Relaxed structures from a DFT study of an O vacancy in amorphous Ga-Zn oxide (Ga:Zn = 1:5)

They can include metastable forms and reference structures, such as a clean host or a free molecule. Learned potentials proposed many of the starting structures, and made any amorphous part.

A periodic cell (Ga12O77Zn60, charge +2), relaxed in r2SCAN:
149
Lattice="12.428 0 0 0 12.428 0 0 0 12.428" pbc="T T T"
Zn 2.652 1.914 0.053
O 5.809 7.672 0.121
Zn 4.791 9.319 0.246
O 3.146 3.762 0.44
O 0.157 8.193 0.422
Zn 2.688 11.573 0.506
O 0.645 11.684 0.513
Zn 5.824 5.637 0.559
O 9.729 3.46 0.702
O 6.131 3.565 0.67
Zn 7.551 7.777 0.94
Zn 6.623 12.004 0.856
Zn 9.441 5.405 1.11
O 8.637 11.737 1.14
Zn 7.907 2.756 1.214
O 0.029 5.073 1.344
Zn 0.174 9.959 1.26
Ga 9.197 10.029 1.383
Zn 1.903 4.8 1.484
O 7.694 5.937 1.577
O 2.347 6.966 1.613
O 3.744 10.223 1.588
O 2.56 0.854 1.679
Zn 4.619 3.544 1.982
Zn 11.249 3.676 1.998
Zn 0.312 6.983 1.974
Zn 0.649 0.56 2.051
O 10.839 10.046 2.121
O 7.994 9.073 2.381
O 5.091 5.407 2.451
Zn 2.705 8.788 2.505
O 6.239 12.328 2.686
O 12.227 2.237 2.782
Zn 8.267 0.219 2.953
O 1.046 9.624 3.022
O 7.997 2.213 3.053
Zn 3.458 6.159 3.104
Zn 4.796 11.062 3.166
O 10.157 4.762 3.26
Zn 6.808 5.558 3.338
O 2.47 4.444 3.364
Zn 3.232 1.1 3.547
O 4.685 2.518 3.642
Ga 11.036 11 3.672
O 12.284 7.003 3.798
O 0.078 12.156 3.756
Zn 6.296 1.528 3.995
Zn 0.975 3.275 3.979
O 9.756 12.249 4.032
Zn 11.15 1.251 4.133
O 3.317 7.786 4.085
Ga 7.492 9 4.08
Zn 8.981 3.436 4.259
O 5.848 9.875 4.343
Zn 1.689 11.043 4.293
O 3.42 11.792 4.289
O 6.797 7.293 4.404
Ga 11.2 5.714 4.493
Zn 0.086 8.703 4.587
Zn 3.564 3.589 4.869
Zn 5.037 8.169 4.861
O 2.202 2.098 4.973
O 7.553 4.621 4.97
O 11.121 9.921 5.132
O 12.387 4.414 5.276
O 7.126 0.56 5.443
O 10.148 2.261 5.42
Zn 8.204 6.523 5.471
O 8.284 9.628 5.59
O 10.107 6.612 5.658
Zn 6.787 11.134 5.652
O 1.548 9.618 5.771
Zn 2.379 7.847 5.854
Zn 8.844 0.968 6.29
Zn 1.401 5.084 6.415
Ga 9.85 10.129 6.434
O 3.235 4.527 6.545
Zn 11.522 3.154 6.591
O 4.211 7.689 6.57
Zn 2.084 1.414 6.756
Zn 7.107 4.3 6.857
O 1.019 6.886 6.859
O 1.093 12.183 7.134
Zn 4.531 6.009 7.304
O 5.963 10.601 7.313
O 7.815 6.311 7.404
Ga 1.733 10.501 7.361
O 9.085 11.576 7.357
Zn 9.847 6.017 7.481
O 7.841 2.587 7.611
O 10.332 4.224 7.63
O 0.634 2.543 7.748
Zn 4.851 9.092 7.777
O 10.896 9.352 7.839
Zn 12.098 7.647 7.897
Zn 4.64 12.013 7.88
O 5.519 4.559 7.985
Zn 12.223 0.79 8.141
O 3.62 1.311 8.099
Zn 3.935 3.344 8.203
O 3.422 10.45 8.168
O 10.342 1.431 8.253
Ga 9.42 2.989 8.56
Zn 7.436 11.009 8.561
Zn 6.648 1.685 8.788
O 1.088 9.455 8.841
Ga 7.183 7.293 8.857
O 10.614 6.848 9.048
O 5.362 7.588 8.953
Zn 9.869 12.242 9.162
Zn 9.716 8.557 9.326
O 7.865 8.995 9.267
Ga 11.905 10.135 9.342
O 6.027 12.406 9.254
O 11.832 11.926 9.589
Zn 0.909 3.043 9.695
O 2.782 3.67 9.714
Zn 6.269 4.791 9.908
Zn 3.021 0.918 9.973
Zn 2.729 9.88 10
O 6.077 2.935 10.075
O 7.624 6.122 10.211
O 9.182 3.612 10.27
Zn 9.509 5.604 10.347
O 8.53 11.525 10.284
O 10.916 9.38 10.622
Zn 4.847 7.379 10.802
O 1.44 1.483 10.949
O 11.965 3.71 10.863
Zn 5.106 11.926 10.912
O 3.154 11.504 10.963
Zn 7.804 9.893 11.112
Ga 3.115 4.705 11.179
O 4.803 5.457 11.176
O 3.377 8.602 11.294
Zn 12.372 0.271 11.39
O 1.691 5.854 11.36
Ga 10.434 2.912 11.458
O 10.606 1.106 11.59
O 4.389 1.261 11.641
Ga 5.883 2.315 11.749
Zn 8.919 0.252 11.836
Zn 12.29 5.348 11.793
O 10.43 6.154 12.008
Zn 10.823 8.062 11.976
O 6.136 10.643 11.963
Zn 1.978 7.586 12.163
O 7.3 1.264 12.367
O 8.921 8.863 12.376

A periodic cell (Ga12O77Zn60, charge +2), relaxed in HSE06:
149
Lattice="12.428 0 0 0 12.428 0 0 0 12.428" pbc="T T T"
Zn 2.663 1.918 0.046
O 5.81 7.678 0.122
Zn 4.791 9.328 0.234
O 3.139 3.768 0.434
O 0.153 8.2 0.427
Zn 2.687 11.573 0.512
O 0.645 11.681 0.512
Zn 5.823 5.645 0.564
O 9.731 3.463 0.698
O 6.13 3.563 0.677
Zn 7.547 7.789 0.945
Zn 6.636 12.006 0.86
Zn 9.437 5.404 1.091
O 8.644 11.735 1.141
Zn 7.908 2.754 1.215
O 0.028 5.074 1.341
Zn 0.164 9.964 1.272
Ga 9.197 10.031 1.391
Zn 1.901 4.806 1.482
O 7.7 5.947 1.571
O 2.341 6.965 1.614
O 3.744 10.215 1.588
O 2.554 0.86 1.673
Zn 4.623 3.552 1.988
Zn 11.249 3.679 1.997
Zn 0.31 6.981 1.975
Zn 0.649 0.562 2.051
O 10.833 10.051 2.131
O 7.995 9.081 2.385
O 5.091 5.411 2.454
Zn 2.705 8.786 2.514
O 6.241 12.323 2.687
O 12.225 2.242 2.785
Zn 8.27 0.225 2.95
O 1.047 9.621 3.025
O 7.996 2.214 3.053
Zn 3.453 6.161 3.099
Zn 4.798 11.058 3.169
O 10.162 4.755 3.265
Zn 6.811 5.571 3.331
O 2.467 4.447 3.362
Zn 3.23 1.101 3.546
O 4.684 2.513 3.642
Ga 11.039 11.005 3.675
O 0.079 12.154 3.749
O 12.269 7.005 3.796
Zn 6.298 1.521 3.989
Zn 0.973 3.277 3.986
O 9.762 12.25 4.019
Zn 11.141 1.251 4.12
O 3.329 7.783 4.086
Ga 7.495 9.003 4.079
Zn 8.976 3.439 4.262
O 5.856 9.873 4.343
Zn 1.685 11.04 4.3
O 3.414 11.791 4.276
O 6.81 7.298 4.398
Ga 11.197 5.713 4.49
Zn 0.077 8.707 4.581
Zn 3.553 3.58 4.861
Zn 5.048 8.165 4.854
O 2.197 2.097 4.976
O 7.543 4.621 4.971
O 11.123 9.932 5.133
O 12.388 4.42 5.28
O 7.128 0.556 5.442
O 10.15 2.26 5.417
Zn 8.195 6.512 5.481
O 8.297 9.628 5.579
O 10.1 6.599 5.652
Zn 6.796 11.127 5.658
O 1.548 9.616 5.778
Zn 2.402 7.863 5.865
Zn 8.84 0.974 6.292
Zn 1.398 5.097 6.415
Ga 9.854 10.126 6.432
O 3.232 4.528 6.539
Zn 11.513 3.161 6.592
O 4.235 7.687 6.566
Zn 2.069 1.408 6.76
Zn 7.106 4.294 6.864
O 1.046 6.894 6.876
O 1.089 12.171 7.136
Zn 4.518 6 7.302
O 5.962 10.596 7.312
O 7.814 6.311 7.41
Ga 1.73 10.496 7.365
O 9.083 11.563 7.355
Zn 9.847 6.011 7.473
O 7.837 2.585 7.621
O 10.324 4.218 7.636
O 0.62 2.529 7.753
Zn 4.853 9.087 7.781
O 10.903 9.357 7.834
Zn 12.132 7.642 7.935
Zn 4.637 12.003 7.878
O 5.51 4.552 7.984
Zn 12.21 0.779 8.135
O 3.615 1.311 8.097
O 10.327 1.421 8.241
Zn 3.912 3.35 8.196
O 3.417 10.441 8.167
Ga 9.418 2.979 8.557
Zn 7.435 11.003 8.558
Zn 6.637 1.695 8.803
O 1.081 9.461 8.845
Ga 7.183 7.289 8.862
O 10.625 6.842 9.03
O 5.369 7.589 8.961
Zn 9.866 12.23 9.152
O 6.021 12.406 9.242
Zn 9.726 8.55 9.303
O 7.873 8.985 9.27
Ga 11.897 10.136 9.337
O 11.824 11.92 9.588
Zn 0.911 3.043 9.697
O 2.777 3.688 9.713
Zn 6.247 4.797 9.906
Zn 3.023 0.912 9.976
Zn 2.729 9.885 10.004
O 6.099 2.94 10.097
O 7.626 6.113 10.2
O 9.2 3.603 10.264
Zn 9.509 5.596 10.342
O 8.525 11.533 10.285
O 10.916 9.366 10.606
Zn 4.84 7.38 10.807
O 1.444 1.482 10.945
O 11.967 3.704 10.87
Zn 5.119 11.93 10.909
O 3.166 11.506 10.963
Zn 7.817 9.896 11.112
Ga 3.109 4.711 11.18
O 4.793 5.462 11.18
O 3.371 8.602 11.294
Zn 12.373 0.272 11.389
O 1.688 5.859 11.354
Ga 10.439 2.91 11.459
O 10.609 1.11 11.597
O 4.4 1.263 11.642
Zn 8.924 0.251 11.839
Ga 5.888 2.317 11.761
Zn 12.288 5.344 11.791
O 10.428 6.159 11.997
Zn 10.824 8.067 11.978
O 6.14 10.649 11.965
Zn 1.968 7.584 12.163
O 7.303 1.266 12.372
O 8.927 8.873 12.386

A periodic cell (Ga12O77Zn60, charge +2), relaxed in r2SCAN:
149
Lattice="12.428 0 0 0 12.428 0 0 0 12.428" pbc="T T T"
O 5.933 7.68 0.183
Zn 4.921 9.328 0.272
O 3.12 3.704 0.385
O 0.156 8.155 0.387
Zn 2.758 11.603 0.547
O 6.229 3.601 0.596
Zn 5.951 5.671 0.634
O 9.817 3.471 0.705
O 0.738 11.561 0.663
Zn 6.706 12.106 0.738
Zn 7.718 7.788 0.923
Zn 8.01 2.719 1.103
O 8.72 11.771 1.052
Ga 9.305 10.086 1.34
O 0.094 4.969 1.353
Zn 9.569 5.388 1.416
Zn 0.291 9.823 1.381
O 2.548 0.934 1.596
Zn 1.946 4.648 1.588
O 2.374 6.922 1.639
O 3.81 10.224 1.561
O 7.789 5.988 1.669
Zn 4.71 3.564 1.903
Zn 0.355 6.917 1.949
Zn 11.326 3.541 1.987
Zn 0.712 0.547 2.11
O 10.926 10.014 2.115
O 8.105 9.122 2.347
O 5.227 5.386 2.526
Zn 2.796 8.768 2.463
O 6.333 12.335 2.591
Zn 8.377 0.153 2.897
O 8.111 2.13 2.934
O 12.26 2.177 2.898
Zn 4.919 11.05 3.046
Zn 3.553 6.14 3.087
O 10.219 4.682 3.242
O 1.14 9.497 3.156
Zn 3.286 1.119 3.461
O 2.477 4.482 3.483
Zn 6.98 5.581 3.511
O 4.678 2.548 3.563
O 12.131 7.015 3.678
Ga 11.206 10.869 3.693
Zn 6.342 1.612 3.798
O 0.171 12.112 3.812
O 3.658 7.854 3.957
O 9.808 12.046 4.04
Zn 0.998 3.236 4.1
Ga 7.687 9.042 4.07
Zn 11.156 1.116 4.186
Zn 9.019 3.35 4.202
Zn 1.831 11.01 4.248
O 3.553 11.807 4.169
O 6.027 9.885 4.287
Ga 11.248 5.652 4.468
O 7.144 7.289 4.585
Zn 5.35 8.07 4.838
Zn 3.607 3.572 4.912
O 7.593 4.402 4.946
Zn 0.185 8.455 4.866
O 2.264 2.043 5.029
O 11.327 9.894 5.215
O 7.003 0.657 5.333
O 12.39 4.373 5.337
O 10.131 2.154 5.432
Zn 6.455 11.328 5.513
O 8.585 9.27 5.647
Zn 2.759 8.151 5.68
O 10.373 6.496 5.806
O 1.807 9.871 5.862
Zn 8.632 7.245 5.952
Zn 8.671 1.012 6.236
O 1.202 7.212 6.285
Ga 9.933 10.316 6.349
Zn 1.313 5.262 6.502
O 4.461 7.679 6.53
Zn 11.409 3.101 6.626
O 3.398 4.516 6.674
Zn 1.911 1.359 6.77
Zn 7.726 4.262 6.838
Zn 4.77 5.918 7.214
O 6.005 10.635 7.225
O 9.035 11.734 7.209
O 9.871 4.121 7.505
Ga 1.844 10.547 7.519
Zn 10.643 5.873 7.612
O 7.903 2.343 7.704
O 0.586 2.636 7.714
Zn 5.019 9.064 7.811
O 6.442 5.312 7.929
O 8.823 6.953 7.927
O 10.724 9.75 7.923
Zn 4.697 12 7.886
O 1.323 12.266 7.911
O 3.623 1.249 8.04
Zn 3.559 3.18 8.202
O 0.104 5.657 8.218
Zn 0.708 7.466 8.178
O 3.544 10.385 8.304
Zn 7.472 10.996 8.545
O 10.597 1.448 8.748
Ga 9.414 2.829 8.72
Zn 6.573 1.644 8.832
O 1.17 9.256 8.822
Ga 7.226 7.143 8.925
Zn 9.59 8.494 8.9
Zn 0.068 1.165 9.031
O 5.412 7.604 9.026
Zn 10.06 12.025 8.959
Zn 0.694 4.014 9.255
O 7.762 9.022 9.312
O 6.039 12.338 9.287
Ga 11.896 9.838 9.382
Zn 2.602 0.419 9.606
O 2.622 3.895 9.653
Zn 6.146 4.795 9.883
O 11.792 11.545 9.931
O 5.778 2.951 9.958
O 11.174 8.286 10.043
Zn 2.911 9.763 10.076
O 8.662 11.496 10.196
O 9.104 3.444 10.424
O 7.486 6.106 10.455
O 1.315 1.285 10.763
O 11.916 3.79 10.76
Zn 9.109 5.328 10.94
Zn 4.973 7.368 10.874
Zn 5.063 11.971 10.93
O 3.136 11.468 10.965
Zn 7.82 9.909 11.065
Ga 3.067 4.758 11.204
O 4.769 5.461 11.228
O 1.622 5.899 11.31
O 3.456 8.539 11.396
Ga 10.547 2.837 11.491
Zn 12.373 0.045 11.58
Zn 9.027 0.244 11.693
Ga 5.898 2.34 11.693
Zn 12.259 5.337 11.848
O 10.746 1.081 11.854
O 4.522 1.173 11.906
Zn 10.829 7.997 11.909
O 6.179 10.669 11.937
O 10.379 6.093 12.143
O 7.405 1.321 12.185
Zn 2.671 1.841 12.22
Zn 1.997 7.559 12.193
O 9.08 8.936 12.308

A periodic cell (Ga12O77Zn60, charge +2), relaxed in HSE06:
149
Lattice="12.428 0 0 0 12.428 0 0 0 12.428" pbc="T T T"
O 5.948 7.674 0.153
O 3.12 3.689 0.328
Zn 4.928 9.317 0.272
O 0.135 8.183 0.369
O 9.806 3.487 0.632
Zn 2.755 11.588 0.595
O 6.214 3.612 0.657
Zn 5.929 5.682 0.665
O 0.737 11.543 0.665
Zn 6.72 12.115 0.791
Zn 7.696 7.804 0.973
Zn 8.023 2.751 1.136
O 8.732 11.761 1.09
O 0.016 4.963 1.274
Zn 1.874 4.65 1.437
Zn 9.532 5.389 1.374
Zn 0.269 9.822 1.412
Ga 9.304 10.076 1.41
O 2.53 0.929 1.6
O 2.314 6.935 1.641
O 3.819 10.19 1.574
O 7.763 5.995 1.695
Zn 4.635 3.592 1.929
Zn 0.302 6.887 1.892
Zn 11.271 3.538 1.959
Zn 0.686 0.554 2.082
O 10.923 10.055 2.162
O 8.099 9.117 2.404
O 5.168 5.412 2.531
Zn 2.784 8.756 2.478
O 6.35 12.309 2.645
Zn 8.382 0.17 2.916
O 12.228 2.187 2.855
O 8.108 2.134 2.954
Zn 3.458 6.113 3.103
Zn 4.921 11.022 3.067
O 10.116 4.643 3.22
O 1.135 9.49 3.189
O 2.458 4.392 3.268
Zn 3.272 1.123 3.471
Zn 6.903 5.567 3.521
O 11.88 7.041 3.526
O 4.687 2.533 3.561
Ga 11.194 10.933 3.721
Zn 6.342 1.597 3.822
O 0.171 12.143 3.802
Zn 1.005 3.237 4.04
O 3.644 7.83 3.963
Ga 7.672 9.006 4.122
O 3.552 11.806 4.133
O 9.801 12.096 4.08
Zn 11.164 1.161 4.171
Zn 8.969 3.346 4.27
O 6.027 9.867 4.34
Zn 1.811 11.044 4.282
Ga 11.141 5.651 4.4
O 7.103 7.258 4.619
Zn 0.074 8.434 4.705
Zn 3.57 3.592 4.815
Zn 5.313 8.054 4.87
O 2.25 2.052 5.012
O 7.428 4.305 4.968
O 12.354 4.421 5.207
O 11.341 9.927 5.205
O 7.026 0.663 5.386
O 10.142 2.162 5.446
Zn 6.454 11.328 5.544
Zn 2.728 8.259 5.646
O 8.603 9.239 5.669
O 10.314 6.481 5.786
O 1.951 10.017 5.927
Zn 8.566 7.195 6.005
O 1.08 7.37 6.088
Zn 8.76 0.92 6.21
O 3.153 4.837 6.191
Zn 1.307 5.399 6.272
Ga 9.972 10.247 6.378
Zn 11.524 3.107 6.558
O 4.405 7.709 6.575
Zn 7.049 3.835 6.732
Zn 2.085 1.536 6.864
Zn 4.489 5.867 7.084
O 6.06 10.639 7.274
O 9.13 11.682 7.263
Zn 10.83 5.848 7.5
O 10.199 4.105 7.579
Ga 1.917 10.648 7.577
O 7.949 2.346 7.737
O 0.649 2.667 7.689
Zn 5.006 9.081 7.818
O 5.593 4.495 7.88
O 8.653 6.957 7.946
O 10.834 9.58 7.861
Zn 0.766 7.587 8.001
Zn 4.779 12.023 7.956
O 1.409 12.351 7.991
O 3.74 1.269 8.108
O 0.277 5.755 8.111
O 3.603 10.422 8.382
Zn 7.541 11.003 8.577
Ga 9.517 2.874 8.656
Zn 4.227 3.077 8.673
O 10.643 1.448 8.801
Zn 9.681 8.38 8.835
O 1.215 9.3 8.818
Zn 0.124 1.279 9.025
Zn 6.831 1.572 9.05
O 5.492 7.621 9.043
Zn 10.117 12.054 9.035
Zn 0.832 4.091 9.132
Ga 7.293 7.391 9.136
O 7.92 9.124 9.431
Ga 11.915 9.783 9.382
O 6.115 12.315 9.364
Zn 2.62 0.412 9.629
O 2.765 3.919 9.576
Zn 6.08 4.811 9.839
O 5.842 2.894 10.045
O 11.784 11.46 9.964
O 11.191 8.246 10.056
Zn 2.895 9.784 10.115
O 8.687 11.613 10.256
O 9.118 3.398 10.378
O 7.471 6.027 10.358
O 11.938 3.805 10.632
O 1.328 1.29 10.772
Zn 9.102 5.266 10.885
Zn 4.919 7.35 10.873
O 3.154 11.473 11.013
Zn 5.077 11.96 10.975
Ga 3.069 4.743 11.17
O 4.769 5.455 11.224
Zn 7.905 10.041 11.164
O 1.624 5.866 11.328
Ga 10.598 2.844 11.421
O 3.441 8.522 11.401
Zn 12.401 0.018 11.553
Zn 9.085 0.305 11.788
Ga 5.891 2.333 11.803
Zn 12.214 5.327 11.764
O 10.814 1.116 11.889
O 4.532 1.157 11.949
Zn 10.803 8.001 11.912
O 6.197 10.677 11.995
O 10.325 6.096 12.089
O 7.413 1.329 12.249
Zn 2.667 1.82 12.237
Zn 1.962 7.549 12.186
O 9.084 8.95 12.372

A periodic cell (Ga12O77Zn60, charge +2), relaxed in r2SCAN:
149
Lattice="12.428 0 0 0 12.428 0 0 0 12.428" pbc="T T T"
O 5.887 7.663 0.221
Zn 4.909 9.332 0.25
O 0.156 8.103 0.413
O 3.105 3.697 0.479
Zn 2.729 11.563 0.529
O 6.25 3.577 0.597
Zn 5.952 5.646 0.645
O 0.717 11.529 0.646
O 9.808 3.447 0.735
Zn 6.679 12.1 0.727
Zn 7.676 7.792 0.939
O 8.705 11.751 1.036
Zn 8.008 2.689 1.125
Ga 9.292 10.069 1.327
O 0.119 4.905 1.37
Zn 9.545 5.362 1.428
Zn 0.283 9.794 1.364
O 2.524 0.882 1.623
O 3.8 10.209 1.554
Zn 1.977 4.689 1.72
O 7.774 5.983 1.672
O 2.379 6.842 1.658
Zn 4.746 3.498 1.881
Zn 0.325 6.869 1.948
Zn 11.317 3.525 2.018
Zn 0.67 0.498 2.083
O 10.919 9.993 2.093
Zn 2.806 8.737 2.442
O 8.104 9.119 2.357
O 5.24 5.312 2.548
O 6.326 12.314 2.59
Zn 8.367 0.129 2.879
O 12.232 2.121 2.885
O 8.108 2.107 2.953
Zn 4.921 11.017 3.048
Zn 3.634 6.148 3.096
O 1.149 9.456 3.128
O 10.185 4.661 3.247
Zn 3.261 1.038 3.471
O 4.66 2.473 3.532
Zn 7.008 5.559 3.524
O 12.145 6.955 3.692
Ga 11.179 10.852 3.674
Zn 6.352 1.571 3.817
O 2.41 4.614 3.764
O 0.164 12.075 3.805
O 3.706 7.867 3.937
O 9.8 12.041 4.02
Zn 0.948 3.083 4.137
Ga 7.712 9.057 4.083
Zn 11.143 1.086 4.215
Zn 9.015 3.311 4.24
Zn 1.811 10.978 4.24
O 3.549 11.741 4.188
O 6.045 9.89 4.301
Ga 11.201 5.627 4.485
O 7.171 7.287 4.571
Zn 5.393 8.072 4.837
Zn 0.219 8.452 4.797
Zn 3.692 3.444 4.921
O 7.566 4.358 4.953
O 2.251 1.988 5.063
O 11.321 9.847 5.167
O 7.05 0.633 5.348
O 12.379 4.344 5.289
O 10.168 2.153 5.472
Zn 6.472 11.313 5.546
Zn 1.673 5.289 5.685
Zn 2.836 8.183 5.677
O 8.579 9.306 5.67
O 10.328 6.471 5.814
O 1.769 9.798 5.837
Zn 8.618 7.276 5.967
O 1.309 7.103 6.167
Zn 8.717 0.978 6.269
Ga 9.996 10.265 6.385
O 4.519 7.675 6.528
O 3.507 4.479 6.591
Zn 11.437 3.172 6.68
Zn 1.804 1.347 6.844
Zn 7.742 4.266 6.849
Zn 4.809 5.893 7.185
O 6.03 10.661 7.267
O 9.198 11.731 7.263
O 9.824 4.138 7.502
Ga 1.849 10.495 7.493
O 7.913 2.307 7.722
Zn 10.533 5.93 7.671
O 0.634 2.799 7.782
Zn 5.063 9.066 7.833
O 10.822 9.511 7.842
O 8.756 6.979 7.928
Zn 4.653 12.004 7.927
O 1.332 12.185 7.874
O 6.451 5.292 7.955
Zn 0.706 7.462 7.968
O 3.566 1.245 8.052
Zn 3.478 3.163 8.158
O 3.554 10.335 8.286
O 12.237 5.934 8.521
Zn 7.504 11.047 8.568
Ga 9.39 2.857 8.742
Zn 6.549 1.646 8.828
O 1.177 9.195 8.779
O 10.668 1.569 8.869
Zn 9.546 8.511 8.937
Ga 7.192 7.154 8.951
Zn 10.211 12.12 9.005
Zn 0.834 4.481 9.129
O 5.378 7.588 9.053
O 7.719 9.038 9.323
O 6.011 12.351 9.311
Ga 11.894 9.738 9.372
Zn 2.36 0.309 9.535
Zn 0.037 2.009 9.525
O 2.646 3.992 9.626
Zn 6.142 4.785 9.9
O 5.785 2.943 9.983
O 11.771 11.409 9.981
O 11.05 8.323 10.14
Zn 2.886 9.719 10.054
O 8.699 11.513 10.156
O 9.085 3.496 10.447
O 7.458 6.124 10.486
O 11.952 3.661 10.713
O 1.329 1.295 10.858
Zn 4.945 7.343 10.9
O 3.079 11.449 10.938
Zn 4.992 11.976 10.917
Zn 9.094 5.381 10.953
Zn 7.825 9.937 11.062
Ga 3.075 4.721 11.261
O 4.769 5.433 11.28
O 1.604 5.834 11.325
O 3.418 8.513 11.407
Ga 10.49 2.836 11.516
Zn 12.346 12.401 11.533
Zn 9.032 0.221 11.684
Ga 5.919 2.309 11.696
O 10.748 1.074 11.848
Zn 12.261 5.226 11.851
O 6.153 10.675 11.916
O 4.542 1.151 11.984
Zn 10.807 7.961 11.965
O 7.426 1.305 12.192
O 10.41 6.033 12.168
Zn 1.975 7.507 12.193
Zn 2.691 1.813 12.281
O 9.033 8.906 12.319

A periodic cell (Ga12O77Zn60, charge +2), relaxed in HSE06:
149
Lattice="12.428 0 0 0 12.428 0 0 0 12.428" pbc="T T T"
O 5.891 7.666 0.218
Zn 4.912 9.336 0.236
O 0.156 8.107 0.415
O 3.108 3.697 0.462
Zn 2.726 11.554 0.536
O 6.256 3.58 0.614
O 0.716 11.519 0.642
O 9.814 3.451 0.723
Zn 5.955 5.653 0.652
Zn 6.688 12.106 0.734
Zn 7.673 7.798 0.949
O 8.71 11.743 1.044
Zn 8.018 2.692 1.134
Ga 9.294 10.066 1.343
O 0.114 4.902 1.373
Zn 9.548 5.364 1.434
Zn 0.272 9.793 1.375
O 2.517 0.878 1.615
O 3.804 10.195 1.553
Zn 1.975 4.691 1.691
O 7.78 5.99 1.678
O 2.376 6.838 1.656
Zn 4.757 3.502 1.893
Zn 0.33 6.866 1.947
Zn 11.312 3.519 2.014
Zn 0.667 0.493 2.077
O 10.915 9.997 2.108
O 8.108 9.12 2.368
O 5.236 5.316 2.549
Zn 2.815 8.731 2.45
O 6.329 12.306 2.597
Zn 8.369 0.13 2.881
O 12.228 2.119 2.883
O 8.112 2.102 2.956
Zn 3.624 6.143 3.095
O 1.155 9.442 3.13
Zn 4.922 11.011 3.052
O 10.185 4.65 3.246
Zn 3.262 1.034 3.464
O 4.664 2.463 3.533
Zn 7.007 5.563 3.527
O 2.405 4.603 3.736
O 12.094 6.964 3.668
Ga 11.182 10.857 3.682
Zn 6.357 1.558 3.824
O 0.167 12.07 3.797
O 3.713 7.856 3.939
O 9.807 12.041 4.014
Zn 0.946 3.092 4.125
Ga 7.711 9.046 4.086
Zn 11.14 1.083 4.205
Zn 9.013 3.308 4.247
Zn 1.806 10.97 4.249
O 3.542 11.736 4.173
O 6.055 9.886 4.307
Ga 11.192 5.625 4.477
O 7.167 7.29 4.578
Zn 5.391 8.08 4.847
Zn 0.205 8.444 4.774
Zn 3.67 3.434 4.904
O 7.56 4.349 4.952
O 2.237 1.984 5.053
O 11.332 9.858 5.173
O 12.377 4.353 5.278
O 7.06 0.622 5.353
O 10.176 2.146 5.473
Zn 6.492 11.3 5.559
Zn 1.668 5.282 5.697
Zn 2.834 8.181 5.67
O 8.595 9.307 5.657
O 10.313 6.457 5.804
O 1.791 9.804 5.847
Zn 8.619 7.285 5.972
O 1.298 7.11 6.137
Zn 8.727 0.97 6.273
Ga 10.006 10.258 6.388
O 4.512 7.676 6.533
O 3.478 4.489 6.565
Zn 11.441 3.178 6.676
Zn 1.796 1.334 6.836
Zn 7.706 4.231 6.848
Zn 4.804 5.889 7.169
O 6.032 10.658 7.275
O 9.213 11.72 7.263
O 9.829 4.127 7.503
Ga 1.855 10.493 7.499
O 7.919 2.297 7.731
Zn 10.521 5.918 7.655
O 0.644 2.803 7.777
Zn 5.053 9.067 7.837
O 10.833 9.5 7.837
O 6.415 5.25 7.943
O 8.739 6.985 7.934
Zn 0.698 7.474 7.936
Zn 4.652 12.005 7.929
O 1.335 12.176 7.871
O 3.558 1.255 8.043
Zn 3.413 3.174 8.129
O 3.553 10.339 8.294
O 12.232 5.95 8.498
Zn 7.503 11.052 8.58
Ga 9.395 2.854 8.738
Zn 6.546 1.664 8.849
O 1.176 9.197 8.777
O 10.668 1.571 8.88
Zn 9.558 8.508 8.93
Ga 7.207 7.19 8.986
Zn 10.215 12.121 9.01
O 5.403 7.601 9.06
Zn 0.815 4.51 9.161
O 7.741 9.052 9.343
O 6.007 12.361 9.301
Ga 11.897 9.736 9.368
Zn 2.362 0.313 9.528
Zn 0.042 2.016 9.514
O 2.641 4.023 9.614
Zn 6.128 4.798 9.883
O 5.818 2.949 10.019
O 11.773 11.399 9.979
O 11.052 8.334 10.143
Zn 2.879 9.732 10.063
O 8.698 11.534 10.165
O 9.1 3.49 10.439
O 7.464 6.122 10.48
O 11.953 3.666 10.711
O 1.331 1.296 10.848
Zn 4.935 7.338 10.902
O 3.088 11.459 10.938
Zn 5.003 11.987 10.919
Zn 9.092 5.366 10.952
Zn 7.844 9.957 11.077
Ga 3.075 4.721 11.254
O 4.763 5.435 11.276
O 1.6 5.823 11.332
O 3.412 8.511 11.4
Ga 10.496 2.833 11.508
Zn 12.354 12.398 11.525
Zn 9.043 0.227 11.703
Ga 5.933 2.315 11.719
O 10.759 1.08 11.853
Zn 12.25 5.224 11.864
O 6.157 10.684 11.921
O 4.561 1.154 11.997
Zn 10.807 7.96 11.963
O 7.435 1.309 12.209
O 10.4 6.036 12.168
Zn 1.967 7.5 12.188
Zn 2.705 1.809 12.279
O 9.039 8.915 12.334
